Relaxed structures: amorphous Hf84Ti16 oxide

A learned potential made each cell by melting and quenching, and DFT then relaxed it at 0 K.

A cell of the glass, with its volume free (Hf28O68Ti6), relaxed in r2SCAN+rVV10:
102
Lattice="10.7138 0 0 0 10.7138 0 0 0 10.7138" pbc="T T T"
O 9.172 0.724 0.028
O 4.05 6.912 0.216
O 0.4 2.797 0.416
Hf 5.235 10.532 0.358
Hf 0.14 10.381 0.475
O 10.124 5.02 0.557
O 7.087 9.723 0.664
Hf 8.179 5.672 0.807
Hf 2.362 2.354 0.882
O 4.301 3.43 1.082
O 6.243 5.114 1.104
Ti 2.935 8.23 1.112
O 8.614 7.579 1.279
O 1.485 0.571 1.666
Hf 7.911 0.849 1.693
O 3.954 9.589 1.68
O 6.9 2.752 1.826
Hf 4.478 5.599 1.851
Ti 10.535 3.748 1.983
O 9.62 10.02 2.125
O 2.719 6.633 2.224
O 1.603 3.752 2.275
O 5.839 0.548 2.353
O 9.542 2.098 2.378
O 8.682 4.977 2.645
O 1.827 8.891 2.629
O 3.376 1.565 2.68
Hf 5.13 2.518 2.831
O 5.481 7.011 2.78
Hf 9.03 8.365 3.099
Ti 2.604 10.552 3.106
O 4.408 4.329 3.476
O 7.088 8.894 3.478
O 10.632 7.281 3.636
O 7.939 0.685 3.747
Hf 1.795 7.155 3.928
O 10.351 3.713 4.058
Hf 6.168 10.453 4.312
Hf 9.46 1.848 4.382
Ti 6.284 7.227 4.381
O 4.135 10.287 4.383
Hf 8.51 5.028 4.636
O 6.427 5.389 4.687
O 8.25 7.079 4.679
O 1.737 0.148 4.769
O 5.247 1.879 4.769
O 2.164 5.394 4.796
O 4.381 6.967 5.123
O 8.048 3.039 5.195
Hf 4.204 4.975 5.368
O 9.663 9.652 5.353
O 2.244 8.361 5.494
Hf 0.98 3.967 5.619
Hf 3.499 1.037 5.82
O 0.185 1.987 5.826
O 2.969 3.118 5.757
O 6.134 8.771 5.835
O 10.212 5.356 5.884
Ti 0.729 9.387 5.964
O 6.917 0.487 6.124
Hf 6.435 2.497 6.441
Hf 4.205 8.261 6.665
O 5.432 4.251 6.78
Hf 8.076 9.692 6.816
O 7.932 5.368 6.921
O 0.166 7.772 6.955
O 3.808 10.161 7.073
Ti 9.425 6.508 7.154
O 4.713 1.858 7.335
O 3.129 5.237 7.324
O 9.289 0.539 7.53
O 1.049 10.038 7.593
O 2.412 1.427 7.661
O 1.083 3.624 7.653
Hf 0.357 1.527 7.841
O 8.327 7.944 7.756
O 5.206 6.919 7.929
Hf 3.363 3.301 7.956
O 2.763 7.96 8.214
O 7.023 2.74 8.294
Hf 6.629 5.427 8.38
O 10.105 6.041 8.736
O 7.457 10.128 8.738
O 9.817 2.713 8.901
Hf 0.781 7.757 8.905
Hf 2.866 10.438 8.954
Hf 8.221 1.361 9.085
Hf 3.576 6.234 9.066
O 4.909 4.496 9.283
Hf 0.422 4.238 9.626
O 4.512 9.449 9.635
O 1.053 0.693 9.676
O 1.63 6.12 9.717
O 2.418 3.564 9.798
O 7.687 4.364 9.948
O 7.236 6.791 9.851
O 10.045 8.81 9.947
Hf 8.022 8.591 10.011
O 3.666 1.072 10.383
O 6.599 1.38 10.513
O 1.814 9 10.474
Hf 6.082 3.373 10.662

A cell of the glass, with its volume free (Hf28O68Ti6), relaxed in r2SCAN+rVV10:
102
Lattice="10.691 0 0 0 10.691 0 0 0 10.691" pbc="T T T"
O 9.777 6.975 0.061
Hf 0.4 5.455 0.159
O 5.143 0.537 0.426
O 2.599 1.782 0.379
O 0.105 3.393 0.356
O 5.001 3.43 0.498
O 1.632 7.15 0.517
O 7.232 2.218 0.611
O 1.656 10.078 0.71
Hf 0.229 8.653 0.752
O 4.729 6.689 0.91
O 2.482 4.607 1.025
O 7.294 5.139 1.067
Hf 8.656 0.858 1.227
O 9.278 9.553 1.523
O 5.601 9.166 1.672
Hf 1.734 0.927 2.055
O 10.444 1.275 2.09
Hf 6.605 3.606 2.063
O 10.575 5.181 2.073
Ti 10.361 3.275 2.349
Ti 5.346 0.321 2.439
O 8.61 2.848 2.381
Ti 5.115 7.655 2.46
O 7.394 0.063 2.671
O 1.583 2.853 2.74
O 10.589 7.857 2.715
Ti 2.869 4.244 2.821
O 3.56 0.473 2.873
O 4.689 4.282 2.869
Hf 8.572 8.478 3.101
O 5.888 1.967 3.263
O 6.755 7.356 3.335
O 2.261 5.805 3.558
O 3.673 8.109 3.556
Hf 0.168 6.166 3.838
O 1.359 10.525 3.778
O 6.944 4.376 3.937
O 10.387 4.061 4.165
O 5.373 10.234 4.198
O 9.037 6.829 4.354
O 8.841 9.75 4.559
Hf 7.187 0.636 4.679
O 3.162 3.44 4.702
Hf 3.224 10.085 4.723
Hf 5.228 3.639 4.861
O 9.023 1.639 5.036
Hf 7.384 5.966 5.081
Hf 10.562 0.041 5.203
Hf 3.134 6.821 5.187
O 4.862 5.734 5.269
O 1.098 6.746 5.598
O 6.27 2.126 5.731
Ti 9.968 3.163 5.709
O 0.748 1.783 5.764
O 3.945 8.548 6.041
O 1.404 9.558 5.981
O 3.521 0.907 6.089
O 8.928 4.737 6.162
O 6.845 7.42 6.272
Hf 2.384 2.775 6.44
O 6.573 10.491 6.457
O 0.794 4.085 6.636
O 6.562 4.631 6.569
O 2.986 5.696 6.946
O 4.373 3.333 6.974
Hf 5.7 8.731 7.097
O 9.844 10.396 7.141
Hf 5.235 1.279 7.283
Hf 4.889 5.332 7.491
Hf 0.917 5.924 7.55
O 9.287 2.508 7.668
O 10.148 7.332 7.752
Hf 8.072 4.206 7.949
Hf 0.744 9.186 7.861
O 1.978 7.651 8.411
O 6.909 1.593 8.489
O 1.935 2.726 8.546
O 5.093 7.246 8.485
O 7.397 9.116 8.461
O 4.933 10.207 8.506
Hf 8.492 0.283 8.592
O 1.839 10.621 8.617
O 7.679 6.018 8.748
O 10.015 4.701 8.941
O 4.284 1.901 9.095
Hf 0.018 2.751 9.141
O 6.411 3.978 9.143
Hf 8.706 7.683 9.181
O 1.801 5.23 9.354
O 4.261 5.208 9.474
O 10.101 9.267 9.56
Hf 3.21 7.03 9.941
Hf 3.222 0.124 9.955
O 9.65 1.243 9.97
Ti 5.916 2.27 10.081
Hf 3.117 3.549 10.126
Hf 5.98 9.377 10.25
Hf 6.23 5.826 10.326
O 3.849 8.897 10.342
O 7.614 10.526 10.44
O 7.064 7.692 10.594
